Relaxed structures from a DFT study of a top Si atom (originally bonded to 4 O) on amorphous SiO2 with 1.4 free OH per nm²

They can include metastable forms and reference structures, such as a clean host or a free molecule. Learned potentials proposed many of the starting structures, and made any amorphous part.

A slab (Al2C2H14O58Si28), relaxed in r2SCAN+rVV10 with the first 34 atoms held:
104
Lattice="12.0481 0 0 -0.1842 12.0409 0 0 0 30" pbc="T T F"
H 6.495 8.504 6
H 1.397 2.37 6.221
H 5.891 4.253 6.189
H 11.44 11.547 6.235
O 0.269 11.591 6.618
O 0.771 2.226 6.933
O 8.161 3.645 7.092
H 10.633 4.226 7.212
Si 6.606 3.958 7.436
Si 6.571 8.685 7.449
Si 0.771 0.764 7.654
O 7.192 10.182 7.744
H 2.94 4.14 7.884
Si 9.444 3.98 8.027
O 5.941 2.668 8.148
O 7.549 7.546 8.092
O 5.076 8.57 8.086
O 2.237 0.405 8.21
O 6.488 5.182 8.481
O 9.145 0.083 8.704
O 11.695 0.874 8.784
O 9.067 5.368 8.81
O 3.884 10.753 8.875
O 9.703 2.679 8.951
Si 7.654 6.183 8.968
Si 7.948 10.878 9.001
Si 3.326 0.06 9.346
Si 10.2 1.178 9.301
Si 4.285 9.267 9.312
O 8.806 9.659 9.647
O 2.968 8.441 9.835
O 6.863 11.426 10.101
O 5.329 9.28 10.562
O 2.308 11.819 10.685
Si 2.932 4.264 9.377
Si 5.341 2.513 9.631
O 3.037 5.857 9.567
O 4.502 1.132 9.661
O 4.295 3.668 10.015
O 1.696 3.587 10.231
O 7.361 6.457 10.531
O 6.646 2.739 10.56
Si 2.864 7.043 10.624
O 10.402 1.012 10.886
Si 9.23 9.546 11.226
O 1.426 6.815 11.32
O 10.756 9.985 11.492
O 9.225 3.207 11.726
O 4.117 7.142 11.673
Si 7.162 11.66 11.673
Si 7.707 2.617 11.754
Si 1.331 3.239 11.798
O 9.028 8.036 11.771
O 8.034 1.048 11.863
O 11.804 2.937 12.029
Si 7.728 7.098 11.955
Si 5.042 8.454 11.956
Si 10.41 2.113 12.075
O 8.203 10.49 12.067
Si 2.082 0.254 12.185
O 2.131 1.889 12.266
O 6.475 7.971 12.523
O 0.389 11.791 12.497
O 1.72 4.565 12.683
O 5.927 11.815 12.718
Si 1.159 6.117 12.766
Si 11.516 10.497 12.84
O 7.016 3.218 13.059
O 7.997 5.978 13.083
O 4.358 9.398 13.054
O 11.674 6.098 13.244
O 2.892 11.631 13.288
O 0.438 9.318 13.368
O 10.155 1.337 13.478
O 1.998 7.112 13.779
O 10.363 10.867 13.923
Si 3.671 10.442 14.082
Si 6.396 0.103 14.323
Si 9.654 0.104 14.458
Si 1.289 8.44 14.45
O 7.826 11.789 14.501
Si 7.292 3.044 14.642
Si 7.842 5.915 14.695
H 6.67 7.796 14.74
O 6.375 1.666 14.916
Al 11.225 6.331 14.895
O 2.538 9.498 14.888
O 4.934 11.216 14.906
O 8.812 2.931 15.178
O 6.97 4.601 15.169
O 9.416 5.791 15.268
O 7.226 7.265 15.32
O 0.154 7.731 15.425
O 11.473 4.692 15.703
H 0.266 4.263 15.867
Al 9.741 4.13 16.08
C 10.171 0.38 16.205
H 11.154 0.856 16.243
H 10.074 11.454 16.706
H 9.46 0.992 16.757
C 9.538 3.991 17.998
H 8.485 3.93 18.285
H 10.019 3.089 18.39
H 9.974 4.84 18.529
